Relaxed point defects in Ba3YB3O9 (R-3)

Each is one defect in a periodic cell, named by the atoms that it adds and removes. Nearby atoms may have rearranged, and its site needn't be the most stable one. Unless it was free, the lattice is the bulk crystal's, which may come from another functional.

One O vacancy (B12Ba12O35Y4, charge +2), loosely relaxed in r2SCAN:
63
Lattice="6.4528 3.7256 -6.3868 -6.4528 3.7256 -6.3868 0 7.4511 6.3868" pbc="T T T"
B -0.471 8.65 -10.595
B -1.473 6.214 -10.458
O -0.607 9.093 -9.325
O 1.691 6.89 -9.175
O -1.435 6.179 -9.105
Y -0.043 7.444 -7.847
O 0.412 5.559 -6.783
O -1.853 8.068 -6.763
O 1.38 8.77 -6.816
Ba 3.113 6.373 -6.737
Ba -2.486 5.196 -6.57
Ba -0.711 10.777 -6.607
B 1.615 8.972 -5.456
B 0.555 5.293 -5.419
B -2.133 8.117 -5.402
O -6.062 5.389 -5.13
O 1.65 4.596 -4.979
O 1.722 10.244 -4.964
O 1.273 13.593 -5.026
O -3.285 7.558 -4.923
O -1.681 12.619 -4.882
O 5.121 3.821 -4.695
O -0.457 5.698 -4.56
O 1.802 7.854 -4.638
O -1.253 8.804 -4.565
O -3.169 3.635 -4.521
B -4.355 3.086 -4.123
Ba -0.674 3.272 -3.397
Ba 3.807 9.113 -3.378
Ba -3.312 10.104 -3.43
Y -0.006 7.46 -3.167
Ba 0.63 11.625 -2.979
Ba -3.966 5.945 -2.927
Ba 3.135 4.773 -2.779
B -5.988 8.96 -2.351
B 1.648 1.52 -2.283
B 4.335 11.837 -2.263
O 1.737 2.776 -1.756
O -1.763 6.952 -1.781
O -4.934 8.272 -1.817
O 0.556 9.209 -1.79
O 3.135 11.329 -1.821
O 1.2 6.167 -1.699
O 5.873 9.389 -1.523
O -4.614 11.576 -1.459
O -1.249 1.282 -1.373
O 3.283 7.341 -1.435
O -1.536 10.35 -1.434
O -1.741 4.582 -1.321
B -0.486 9.616 -0.951
B -1.623 5.881 -0.897
B 2.12 6.849 -0.9
Y -6.341 11.047 -0.215
Ba -3.155 8.487 0.227
Ba 0.717 4.165 0.288
Ba 2.463 9.716 0.254
O -0.395 9.312 0.404
O -1.427 6.142 0.457
O 1.877 6.93 0.464
Y -0.001 7.45 1.574
O 0.381 5.523 2.689
O -1.791 8.053 2.78
O 1.412 8.75 2.762

One O vacancy (B12Ba12O35Y4), loosely relaxed in r2SCAN:
63
Lattice="6.4528 3.7256 -6.3868 -6.4528 3.7256 -6.3868 0 7.4511 6.3868" pbc="T T T"
O -1.414 6.172 -9.167
O 1.818 6.856 -9.153
O -0.443 9.302 -9.203
Y -0.005 7.456 -8.002
O 0.401 5.605 -6.808
O -1.802 8.033 -6.801
O 1.403 8.71 -6.805
Ba -2.504 5.243 -6.627
Ba 3.172 6.369 -6.607
Ba -0.659 10.731 -6.63
Y 6.44 3.741 -6.367
B 0.506 5.296 -5.456
B 1.629 8.96 -5.455
B -2.111 8.092 -5.447
O 4.668 3.249 -5.004
O 1.559 4.552 -4.996
O -6.001 5.501 -4.987
O -3.282 7.553 -4.981
O 1.75 10.243 -4.994
O 1.25 13.595 -4.98
O -3.16 3.629 -4.584
O -0.51 5.711 -4.596
O 1.794 7.873 -4.593
O -1.24 8.764 -4.592
O -1.725 12.065 -4.573
B 5.872 5.943 -4.155
B -4.328 3.084 -4.122
B -1.624 13.356 -4.129
Ba -0.648 3.288 -3.42
Ba 3.964 8.983 -3.422
Ba -3.273 10.099 -3.433
Y 0.005 7.45 -3.195
Ba -3.963 5.945 -2.96
Ba 0.656 11.619 -2.958
Ba 3.273 4.761 -2.949
B 4.332 11.828 -2.255
B 1.618 1.505 -2.246
B -5.949 9.034 -2.243
O 1.737 2.788 -1.781
O 1.26 6.136 -1.809
O -1.76 7.009 -1.794
O -4.905 8.272 -1.786
O 0.513 9.193 -1.799
O 3.163 11.282 -1.795
O -1.259 1.327 -1.393
O -1.746 4.638 -1.372
O 3.296 7.35 -1.411
O 5.936 9.442 -1.385
O -1.557 10.353 -1.398
O -4.692 11.593 -1.388
B -1.62 5.927 -0.925
B 2.126 6.809 -0.95
B -0.501 9.613 -0.938
Ba 0.692 4.184 0.245
Ba -3.173 8.527 0.238
Ba 2.503 9.648 0.231
O -1.413 6.181 0.426
O 1.809 6.869 0.404
O -0.39 9.319 0.415
Y 0.005 7.46 1.592
O 0.412 5.635 2.797
O -1.803 8.047 2.78
O 1.42 8.72 2.784

One O vacancy (B12Ba12O35Y4, charge -2), loosely relaxed in r2SCAN:
63
Lattice="6.4528 3.7256 -6.3868 -6.4528 3.7256 -6.3868 0 7.4511 6.3868" pbc="T T T"
O -1.343 6.213 -9.219
O -0.444 9.385 -9.181
O 1.789 7.108 -9.086
Y -0.015 7.521 -7.993
O 0.379 5.654 -6.786
O -1.864 8.051 -6.832
O 1.366 8.776 -6.766
Ba 3.151 6.351 -6.715
Ba -2.494 5.248 -6.62
Ba -0.592 10.877 -6.496
Y 0.013 14.866 -6.339
B -2.162 8.113 -5.482
B 0.499 5.304 -5.447
B 1.62 8.944 -5.418
O 4.656 3.325 -5.043
O 1.553 4.541 -5.02
O -5.982 5.492 -5.003
O -3.333 7.583 -5.011
O 1.8 10.194 -4.901
O -0.507 5.69 -4.567
O 4.845 6.632 -4.639
O 1.754 7.815 -4.607
O -1.274 8.75 -4.615
O -1.987 12.121 -4.566
O -3.192 3.842 -4.546
B 5.909 5.917 -4.155
B -1.566 13.387 -4.194
B -3.949 2.891 -3.828
Ba -0.73 3.22 -3.461
Ba 3.95 8.934 -3.445
Ba -3.295 10.082 -3.397
Y -0.015 7.457 -3.203
Ba 3.298 4.779 -2.997
Ba -3.987 5.968 -2.97
Ba 0.834 11.792 -2.973
B 1.605 1.493 -2.256
B -5.956 9.009 -2.298
B 4.372 11.764 -2.251
O 1.749 2.792 -1.836
O 1.277 6.133 -1.827
O -1.754 6.985 -1.841
O -4.908 8.298 -1.779
O 0.441 9.202 -1.832
O 3.23 11.184 -1.753
O 5.912 9.468 -1.498
O -1.238 1.323 -1.412
O -1.741 4.619 -1.422
O 3.303 7.354 -1.397
O -4.677 11.61 -1.367
O -1.625 10.341 -1.323
B -1.629 5.91 -0.974
B 2.146 6.785 -0.949
B -0.536 9.617 -0.931
Ba 0.636 4.151 0.191
Ba 2.501 9.632 0.246
O -1.404 6.139 0.375
O 1.828 6.801 0.4
Ba -3.262 8.58 0.413
O -0.356 9.309 0.42
Y 0.009 7.398 1.544
O 0.429 5.511 2.713
O -1.678 7.832 2.823
O 1.364 8.668 2.795

One O vacancy (B12Ba12O35Y4, charge -1, atomic moments summing to 0.5 μB), loosely relaxed in r2SCAN:
63
Lattice="6.4528 3.7256 -6.3868 -6.4528 3.7256 -6.3868 0 7.4511 6.3868" pbc="T T T"
Y -0.017 7.475 -12.705
O -1.456 6.123 -9.184
O 1.855 6.904 -9.184
Y -0.04 7.643 -8.223
O 0.35 5.7 -6.877
O -1.773 8.12 -6.863
O 1.423 8.752 -6.826
Ba -2.481 5.297 -6.676
Ba 3.133 6.414 -6.629
Ba -0.599 10.75 -6.623
B 0.468 5.338 -5.546
B -2.106 8.13 -5.513
B 1.628 8.986 -5.472
O 1.511 4.55 -5.118
O -3.283 7.575 -5.077
O 4.637 3.182 -5.047
O 1.735 10.264 -4.987
O 1.269 13.574 -4.98
O -5.952 5.367 -4.838
O -3.131 3.612 -4.639
O -0.521 5.733 -4.636
O 1.782 7.894 -4.611
O -1.253 8.768 -4.615
O -1.748 12.017 -4.581
O 4.888 6.529 -4.476
B -4.302 3.097 -4.152
B -1.658 13.312 -4.145
B 5.915 5.739 -3.873
Ba -0.638 3.315 -3.443
Ba 4.002 8.906 -3.418
Ba -3.282 10.103 -3.432
Y 0.011 7.451 -3.224
Ba 3.253 4.765 -3.038
Ba -3.927 5.985 -2.981
Ba 0.663 11.676 -2.93
B 1.588 1.518 -2.239
B -5.912 9.048 -2.236
B 4.339 11.825 -2.244
O 1.673 2.803 -1.773
O 1.25 6.138 -1.82
O -1.721 7.026 -1.785
O -4.812 8.37 -1.781
O 0.506 9.207 -1.828
O 3.163 11.281 -1.802
O -1.263 1.323 -1.37
O -1.704 4.648 -1.389
O 3.281 7.351 -1.371
O 5.968 9.435 -1.377
O -1.56 10.356 -1.393
O -4.706 11.614 -1.38
B -0.503 9.609 -0.955
B -1.592 5.933 -0.931
B 2.112 6.781 -0.939
Ba -3.16 8.522 0.248
Ba 2.496 9.621 0.196
Ba 0.583 4.074 0.347
O -1.415 6.172 0.43
O 1.778 6.826 0.412
O -0.382 9.291 0.394
Y 0.005 7.445 1.603
O 0.419 5.625 2.795
O -1.782 8.052 2.793
O 1.413 8.732 2.784

One O vacancy (B12Ba12O35Y4, charge +1, atomic moments summing to 0.5 μB), loosely relaxed in r2SCAN:
63
Lattice="6.4528 3.7256 -6.3868 -6.4528 3.7256 -6.3868 0 7.4511 6.3868" pbc="T T T"
O -1.419 6.209 -9.17
O 1.775 6.89 -9.158
O -0.494 9.35 -9.186
Y -0.024 7.448 -7.956
O 0.395 5.607 -6.797
O -1.825 8.051 -6.801
O 1.4 8.719 -6.807
Ba 3.122 6.36 -6.673
Ba -2.517 5.221 -6.619
Ba -0.68 10.735 -6.604
B 1.639 8.954 -5.456
B 0.502 5.299 -5.441
B -2.116 8.092 -5.439
O 4.683 3.325 -4.997
O 1.563 4.558 -4.995
O -5.999 5.513 -5.041
O -3.278 7.542 -4.968
O 1.752 10.234 -4.982
O 1.245 13.609 -4.99
O -3.166 3.634 -4.567
O -0.513 5.71 -4.585
O 1.824 7.857 -4.608
O -1.241 8.762 -4.586
O -1.736 12.129 -4.598
B -4.343 3.095 -4.123
B 5.998 5.793 -4.116
B -1.62 13.412 -4.136
Ba -0.656 3.274 -3.421
Ba 3.89 9.076 -3.383
Ba -3.278 10.119 -3.425
Y 0.02 7.456 -3.189
Ba 0.627 11.622 -2.969
Ba 3.228 4.72 -2.929
Ba -3.883 5.941 -2.918
B 1.622 1.501 -2.251
B -5.96 8.991 -2.281
B 4.336 11.844 -2.262
O 1.749 2.782 -1.78
O 1.264 6.132 -1.792
O -1.735 6.991 -1.766
O -4.913 8.252 -1.805
O 0.534 9.195 -1.8
O 3.157 11.303 -1.814
O -1.259 1.329 -1.387
O 3.303 7.359 -1.426
O 5.925 9.418 -1.422
O -1.542 10.349 -1.403
O -4.692 11.587 -1.395
O -1.744 4.621 -1.349
B 2.14 6.822 -0.95
B -1.611 5.908 -0.895
B -0.489 9.604 -0.942
Y 6.44 11.123 -0.053
Ba 0.758 4.236 0.22
Ba -3.176 8.528 0.235
Ba 2.495 9.657 0.248
O 1.829 6.877 0.406
O -0.389 9.297 0.41
O -1.409 6.15 0.458
Y 0.015 7.452 1.596
O 0.381 5.568 2.756
O -1.789 8.058 2.777
O 1.416 8.72 2.783

One O vacancy (B12Ba12O35Y4, charge -4), relaxed in r2SCAN:
63
Lattice="6.4528 3.7256 -6.3868 -6.4528 3.7256 -6.3868 0 7.4511 6.3868" pbc="T T T"
O -1.299 6.2 -9.264
O 1.723 7.188 -9.171
O -0.53 9.455 -9.149
Y -0.048 7.533 -8.04
O 0.375 5.675 -6.812
Ba 3.169 6.302 -6.81
O -1.894 8.06 -6.824
O 1.338 8.805 -6.771
Ba -2.504 5.255 -6.659
Ba -0.686 10.9 -6.392
Y 0.054 14.701 -6.132
B 0.514 5.324 -5.475
B -2.191 8.104 -5.476
B 1.62 8.984 -5.436
O 4.546 3.389 -5.06
O 1.576 4.564 -5.079
O -3.36 7.568 -5.013
O -5.992 5.493 -4.932
O 1.815 10.239 -4.928
O 4.837 6.66 -4.677
O -0.467 5.716 -4.579
O 1.749 7.869 -4.607
O -1.305 8.728 -4.597
O -2.211 12.132 -4.585
O -3.059 4.054 -4.469
B -1.394 13.325 -4.363
B 5.874 5.945 -4.135
B -3.942 3.023 -3.957
Ba -0.833 3.179 -3.451
Ba 3.961 8.917 -3.421
Ba -3.29 10.131 -3.378
Y 0.001 7.459 -3.214
Ba 3.293 4.649 -3.048
Ba 0.915 11.942 -3.043
Ba -4.023 6.014 -2.94
B 1.56 1.472 -2.232
B -5.928 8.988 -2.25
B 4.41 11.748 -2.234
O 1.29 6.121 -1.856
O 0.428 9.236 -1.879
O 1.719 2.777 -1.814
O -1.72 6.963 -1.827
O -4.85 8.335 -1.719
O 3.279 11.113 -1.747
O 5.93 9.405 -1.454
O -1.174 1.262 -1.386
O -1.738 4.602 -1.398
O 3.287 7.368 -1.38
O -4.67 11.595 -1.371
O -1.641 10.332 -1.292
B -1.608 5.89 -0.958
B 2.148 6.755 -0.957
B -0.53 9.615 -0.952
Ba 0.622 4.088 0.187
Ba 2.494 9.642 0.265
O -1.375 6.108 0.39
O 1.817 6.718 0.39
Ba -3.164 8.597 0.45
O -0.339 9.259 0.389
Y 0.034 7.369 1.564
O 0.453 5.47 2.751
O -1.635 7.751 2.837
O 1.295 8.668 2.817

One O vacancy (B12Ba12O35Y4, charge -3, atomic moments summing to 0.5 μB), loosely relaxed in r2SCAN:
63
Lattice="6.4528 3.7256 -6.3868 -6.4528 3.7256 -6.3868 0 7.4511 6.3868" pbc="T T T"
O -1.328 6.203 -9.31
O -0.36 9.265 -9.197
O 1.868 6.824 -8.939
Y 0.003 7.397 -8.007
O 0.291 5.543 -6.754
O -1.852 7.937 -6.823
O 1.351 8.736 -6.781
Ba 3.181 6.317 -6.596
Ba -2.551 5.139 -6.482
Ba -0.596 10.901 -6.535
B -2.151 8.052 -5.478
B 0.461 5.282 -5.408
B 1.6 8.963 -5.443
O 4.578 3.405 -5.104
O 1.545 4.582 -4.953
O -5.943 5.466 -5.048
O -3.315 7.516 -4.983
O 1.773 10.237 -4.977
O -2.05 12.161 -4.697
O 4.952 6.688 -4.568
O 1.737 7.88 -4.575
O -1.28 8.741 -4.635
O -0.545 5.698 -4.534
O -2.986 3.439 -4.352
B -1.47 13.402 -4.341
B 5.981 5.885 -4.151
Ba -3.278 10.119 -3.454
Ba 3.927 9.117 -3.427
B -3.454 2.579 -3.279
Ba -0.573 3.254 -3.319
Y -0.021 7.459 -3.199
Ba 3.35 4.727 -2.97
Ba -3.955 5.8 -2.957
Ba 0.714 11.746 -2.991
B 4.002 12.262 -2.533
B -5.95 8.988 -2.36
B 1.654 1.472 -2.215
O -4.935 8.22 -1.861
O 0.399 9.207 -1.861
O 3.097 11.316 -1.86
O 1.268 6.109 -1.846
O -1.788 7.017 -1.829
O 1.822 2.744 -1.727
O 5.904 9.432 -1.569
O -1.301 1.4 -1.467
O -1.771 4.668 -1.36
O 3.28 7.368 -1.442
O -4.675 11.544 -1.371
O -1.665 10.338 -1.333
B 2.128 6.8 -0.982
B -1.642 5.963 -0.938
B -0.551 9.646 -0.942
Y 6.275 11.219 -0.132
Ba 0.637 4.188 0.248
Ba 2.495 9.708 0.161
O -1.393 6.216 0.398
O 1.795 6.844 0.362
Ba -3.318 8.679 0.418
O -0.312 9.406 0.405
Y -0.01 7.507 1.566
O 0.474 5.591 2.672
O -1.747 7.985 2.682
O 1.405 8.707 2.826

One O vacancy (B12Ba12O35Y4, charge +2), loosely relaxed in HSE06:
63
Lattice="6.4528 3.7256 -6.3868 -6.4528 3.7256 -6.3868 0 7.4511 6.3868" pbc="T T T"
B -0.494 8.638 -10.592
B -1.469 6.207 -10.453
O -0.624 9.072 -9.323
O 1.682 6.899 -9.182
O -1.424 6.173 -9.101
Y -0.037 7.439 -7.844
O 0.424 5.567 -6.781
Ba 3.101 6.375 -6.756
O -1.847 8.056 -6.758
O 1.37 8.768 -6.811
Ba -2.467 5.183 -6.57
Ba -0.711 10.772 -6.603
B 1.609 8.983 -5.457
B 0.58 5.295 -5.423
B -2.142 8.098 -5.404
O -6.112 5.404 -5.133
O 1.687 4.61 -5
O 1.708 10.258 -4.977
O 1.291 13.619 -5.04
O -3.292 7.528 -4.941
O -1.683 12.611 -4.87
O 5.123 3.803 -4.692
O -0.419 5.686 -4.552
O 1.802 7.879 -4.63
O -1.281 8.783 -4.554
O -3.171 3.664 -4.503
B -4.355 3.105 -4.124
Ba -0.687 3.273 -3.404
Ba 3.817 9.11 -3.391
Ba -3.317 10.102 -3.42
Y -0.006 7.458 -3.165
Ba 0.64 11.64 -2.963
Ba -3.962 5.947 -2.915
Ba 3.125 4.772 -2.767
B -5.97 8.963 -2.353
B 1.64 1.536 -2.291
B 4.329 11.816 -2.272
O 1.711 2.797 -1.781
O -1.751 6.921 -1.787
O -4.909 8.275 -1.843
O 0.525 9.219 -1.799
O 3.133 11.299 -1.841
O 1.223 6.19 -1.708
O 5.909 9.383 -1.509
O -4.617 11.61 -1.455
O -1.268 1.255 -1.377
O 3.294 7.363 -1.418
O -1.56 10.341 -1.414
O -1.716 4.564 -1.297
B -1.607 5.867 -0.892
B 2.13 6.864 -0.899
B -0.502 9.613 -0.947
Y -6.335 11.063 -0.215
Ba -3.155 8.477 0.227
Ba 0.728 4.168 0.294
Ba 2.444 9.721 0.251
O -0.398 9.306 0.403
O -1.415 6.144 0.455
O 1.876 6.939 0.46
Y -0.001 7.452 1.565
O 0.384 5.542 2.694
O -1.788 8.039 2.775
O 1.403 8.751 2.759

One O vacancy (B12Ba12O35Y4, charge +1, atomic moments summing to 0.4 μB), loosely relaxed in HSE06:
63
Lattice="6.4528 3.7256 -6.3868 -6.4528 3.7256 -6.3868 0 7.4511 6.3868" pbc="T T T"
O -1.412 6.21 -9.17
O 1.766 6.9 -9.157
O -0.503 9.346 -9.186
Y -0.025 7.444 -7.954
O 0.396 5.617 -6.796
O -1.82 8.043 -6.797
O 1.385 8.72 -6.804
Ba 3.125 6.369 -6.685
Ba -2.506 5.213 -6.607
Ba -0.681 10.735 -6.599
B 1.626 8.967 -5.459
B 0.519 5.3 -5.447
B -2.121 8.074 -5.441
O 4.689 3.293 -5.002
O 1.589 4.566 -5.02
O -6.039 5.528 -5.047
O -3.283 7.515 -4.987
O 1.731 10.249 -4.998
O 1.263 13.633 -4.994
O -0.48 5.701 -4.577
O 1.815 7.88 -4.607
O -1.26 8.737 -4.579
O -1.712 12.108 -4.569
O -3.164 3.657 -4.541
B -4.341 3.113 -4.116
B 5.977 5.797 -4.11
B -1.609 13.397 -4.131
Ba -0.676 3.275 -3.425
Ba 3.893 9.062 -3.395
Ba -3.273 10.116 -3.429
Y 0.016 7.452 -3.187
Ba 0.64 11.62 -2.969
Ba 3.227 4.719 -2.934
Ba -3.875 5.947 -2.915
B 1.607 1.515 -2.258
B -5.938 8.992 -2.285
B 4.326 11.828 -2.268
O 1.725 2.801 -1.806
O 1.295 6.154 -1.8
O -1.719 6.966 -1.77
O -4.881 8.261 -1.827
O 0.498 9.203 -1.806
O 3.149 11.279 -1.836
O -1.284 1.308 -1.384
O 3.31 7.392 -1.406
O 5.959 9.408 -1.417
O -1.568 10.342 -1.379
O -4.701 11.621 -1.389
O -1.727 4.605 -1.332
B -1.596 5.894 -0.894
B 2.151 6.839 -0.945
B -0.509 9.601 -0.934
Y 6.435 11.121 -0.051
Ba 0.769 4.245 0.221
Ba -3.176 8.521 0.243
Ba 2.492 9.667 0.236
O 1.829 6.886 0.406
O -0.395 9.289 0.412
O -1.397 6.149 0.453
Y 0.014 7.451 1.594
O 0.389 5.574 2.757
O -1.787 8.046 2.777
O 1.406 8.718 2.781

One O vacancy (B12Ba12O35Y4), relaxed in HSE06:
63
Lattice="6.4528 3.7256 -6.3868 -6.4528 3.7256 -6.3868 0 7.4511 6.3868" pbc="T T T"
O -1.406 6.169 -9.169
O 1.812 6.87 -9.155
O -0.452 9.303 -9.199
Y -0.008 7.456 -8.004
O 0.405 5.612 -6.808
O -1.799 8.024 -6.802
O 1.397 8.711 -6.802
Ba -2.494 5.228 -6.622
Ba 3.175 6.376 -6.617
Ba -0.664 10.73 -6.633
Y 6.438 3.736 -6.368
B 0.524 5.297 -5.462
B -2.118 8.073 -5.454
B 1.622 8.974 -5.458
O 4.674 3.219 -5.01
O 1.585 4.558 -5.02
O -6.033 5.51 -4.991
O -3.288 7.528 -5.003
O 1.729 10.262 -5.015
O 1.274 13.618 -4.987
O -3.154 3.655 -4.565
O -0.478 5.699 -4.59
O 1.794 7.903 -4.587
O -1.266 8.741 -4.587
O -1.706 12.049 -4.556
B -4.321 3.103 -4.118
B 5.856 5.942 -4.147
B -1.614 13.342 -4.126
Ba -0.665 3.289 -3.419
Ba 3.967 8.973 -3.424
Ba -3.275 10.114 -3.428
Y 0.007 7.446 -3.196
Ba 3.271 4.753 -2.951
Ba -3.959 5.955 -2.95
Ba 0.67 11.624 -2.953
B 1.603 1.518 -2.254
B 4.327 11.809 -2.262
B -5.929 9.036 -2.249
O 1.713 2.804 -1.803
O 1.284 6.157 -1.811
O -1.75 6.978 -1.799
O -4.877 8.282 -1.809
O 0.48 9.202 -1.806
O 3.159 11.254 -1.82
O -1.282 1.302 -1.387
O 3.302 7.377 -1.389
O 5.968 9.43 -1.379
O -1.581 10.343 -1.374
O -4.702 11.628 -1.38
O -1.723 4.621 -1.349
B -1.607 5.913 -0.919
B 2.134 6.827 -0.942
B -0.518 9.609 -0.931
Ba 0.693 4.186 0.247
Ba -3.182 8.519 0.237
Ba 2.495 9.663 0.227
O -1.401 6.183 0.427
O 1.806 6.878 0.406
O -0.396 9.307 0.418
Y 0.009 7.461 1.596
O 0.416 5.641 2.796
O -1.795 8.036 2.778
O 1.407 8.721 2.782

One O vacancy (B12Ba12O35Y4, charge -1, atomic moments summing to 0.4 μB), loosely relaxed in HSE06:
63
Lattice="6.4528 3.7256 -6.3868 -6.4528 3.7256 -6.3868 0 7.4511 6.3868" pbc="T T T"
O -1.415 6.089 -9.159
O 1.807 6.855 -9.16
O -0.51 9.205 -9.179
Y -0.018 7.432 -8.017
O 0.395 5.565 -6.817
O -1.788 7.987 -6.782
O 1.397 8.682 -6.804
Ba -0.645 10.707 -6.684
Ba -2.512 5.234 -6.611
Ba 3.163 6.371 -6.611
Y 6.426 3.772 -6.327
B 0.526 5.27 -5.471
B 1.616 8.977 -5.465
B -2.103 8.068 -5.437
O 1.72 10.277 -5.062
O 4.67 3.174 -4.991
O 1.589 4.537 -5.027
O -6.055 5.46 -4.996
O -3.274 7.538 -4.974
O 1.291 13.605 -4.993
O -3.146 3.652 -4.555
O -0.465 5.692 -4.593
O 1.78 7.928 -4.57
O -1.246 8.745 -4.584
O -1.68 12.001 -4.576
B -4.316 3.096 -4.118
B 5.914 6.113 -4.083
B -1.612 13.288 -4.124
Ba 4.093 8.846 -3.468
Ba -0.653 3.305 -3.38
Ba -3.264 10.126 -3.435
Y 0.008 7.438 -3.196
Ba 3.314 4.728 -2.953
Ba -4.082 6.002 -2.973
Ba 0.689 11.597 -2.985
B 4.32 11.796 -2.278
B 1.605 1.527 -2.241
B -5.904 9.088 -2.221
O 1.686 2.805 -1.769
O 1.287 6.167 -1.827
O -1.766 6.946 -1.823
O -4.851 8.329 -1.779
O 0.463 9.198 -1.798
O 3.15 11.244 -1.838
O -1.296 1.29 -1.398
O 3.315 7.364 -1.391
O 5.961 9.425 -1.368
O -1.596 10.344 -1.366
O -4.7 11.622 -1.386
O -1.706 4.599 -1.304
B 2.137 6.825 -0.955
B -1.605 5.904 -0.919
B -0.524 9.627 -0.923
Ba -3.164 8.512 0.246
Ba 2.517 9.657 0.204
Ba 0.687 4.168 0.331
O -1.383 6.215 0.419
O 1.803 6.902 0.39
O -0.381 9.358 0.429
Y 0.023 7.496 1.591
O -1.798 8.042 2.764
O 1.433 8.759 2.783
O 0.502 5.799 2.854

One O vacancy (B12Ba12O35Y4, charge -2), loosely relaxed in HSE06:
63
Lattice="6.4528 3.7256 -6.3868 -6.4528 3.7256 -6.3868 0 7.4511 6.3868" pbc="T T T"
O -1.439 6.021 -9.174
O 1.8 6.845 -9.166
O -0.59 9.104 -9.168
Y -0.04 7.394 -8.038
O 0.364 5.517 -6.828
O -1.793 7.948 -6.773
O 1.388 8.648 -6.815
Ba -0.627 10.697 -6.789
Ba -2.546 5.228 -6.581
Ba 3.135 6.369 -6.63
Y 6.415 3.814 -6.3
B 0.513 5.247 -5.482
B 1.594 8.993 -5.485
B -2.112 8.066 -5.433
O 1.65 10.313 -5.139
O 4.649 3.152 -4.994
O 1.58 4.525 -5.037
O -3.29 7.56 -4.964
O 1.291 13.613 -5.004
O -5.997 5.413 -4.947
O -0.46 5.689 -4.593
O 1.765 7.98 -4.558
O -1.25 8.744 -4.588
O -1.668 11.978 -4.632
O -3.138 3.636 -4.549
B -4.32 3.1 -4.122
B -1.623 13.252 -4.147
B 5.971 6.16 -4.004
Ba 4.219 8.701 -3.495
Ba -0.665 3.313 -3.353
Ba -3.255 10.151 -3.441
Y 0.009 7.446 -3.203
Ba 3.317 4.701 -2.973
Ba -4.189 6.06 -2.98
Ba 0.694 11.587 -3.022
B 4.307 11.801 -2.289
B 1.59 1.558 -2.233
B -5.873 9.112 -2.228
O 3.13 11.265 -1.852
O 1.285 6.175 -1.843
O -1.76 6.929 -1.839
O -4.767 8.433 -1.771
O 0.445 9.21 -1.806
O 1.646 2.829 -1.742
O -1.31 1.286 -1.396
O 3.317 7.347 -1.383
O 5.991 9.441 -1.368
O -1.611 10.353 -1.367
O -4.707 11.648 -1.39
O -1.685 4.594 -1.264
B 2.127 6.823 -0.961
B -1.601 5.909 -0.915
B -0.532 9.648 -0.924
Ba 2.521 9.661 0.153
Ba -3.155 8.522 0.258
Ba 0.64 4.14 0.422
O -1.388 6.254 0.418
O 1.775 6.933 0.376
O -0.376 9.393 0.426
Y 0.013 7.534 1.599
O -1.807 8.073 2.757
O 1.437 8.811 2.783
O 0.549 5.883 2.861

One interstitial O atom (B12Ba12O37Y4), relaxed in r2SCAN with the lattice free:
65
Lattice="0.0097 -7.4689 -6.3805 6.487 -3.7561 6.3962 -0.0258 -0.0415 19.1905" pbc="T T T"
O 1.804 -8.064 -2.778
O 1.384 -6.219 -0.389
Ba 3.232 -8.592 -0.18
B 1.616 -5.959 0.956
O 1.739 -4.667 1.395
O 1.25 -1.28 1.377
O 4.974 -8.227 1.831
O 1.775 -7.027 1.834
B 6.002 -9.025 2.269
Ba 3.992 -5.965 2.971
Ba 0.788 -3.298 3.458
O 6.098 -9.369 3.615
B 4.364 -3.075 4.095
O 0.408 -5.672 4.599
O 3.219 -3.632 4.611
Y 6.487 -11.224 4.803
O 3.299 -7.538 5.035
O 6.013 -5.5 4.975
B 2.121 -8.074 5.486
O 0.361 -1.878 5.968
Ba 5.825 -7.931 6.161
Ba 2.303 -5.146 6.603
O 1.795 -8.016 6.832
B 0.443 -2.15 7.331
O 4.73 -4.858 7.537
O 4.56 -3.398 7.636
O 1.482 -2.89 7.823
O 5.196 -9.951 8.185
O 4.942 -6.902 8.482
B 4.895 -5.596 8.76
O 1.402 -6.171 9.158
Ba 3.158 -8.656 9.378
Y 6.457 -11.221 9.6
Ba 3.256 -2.631 9.883
O 5.009 -4.984 9.95
B 1.597 -5.924 10.511
O 1.713 -4.641 10.973
O 1.246 -1.266 10.998
O 1.728 -7.008 11.377
O 4.782 -8.364 11.467
B 5.876 -9.061 11.877
O 4.649 -3.191 12.347
Ba 3.907 -5.984 12.553
Ba 0.635 -3.294 13.032
O 6.038 -9.378 13.223
B 4.325 -3.14 13.7
O 0.516 -5.697 14.2
O 3.147 -3.676 14.151
Y 6.468 -11.238 14.415
O 3.266 -7.578 14.613
O 5.906 -5.485 14.568
B 2.096 -8.133 15.057
O 0.396 -1.878 15.56
Ba 5.772 -7.925 15.751
Ba 2.497 -5.298 16.225
B 0.501 -2.203 16.908
O 4.677 -4.22 17.376
O 1.551 -2.96 17.358
O 5.232 -9.877 17.705
O 4.715 -6.586 17.808
B 4.835 -5.295 18.25
Y 6.464 -11.208 19.162
Ba 3.255 -2.716 19.432
O 5.059 -5.032 19.594
O 4.602 -3.21 21.927
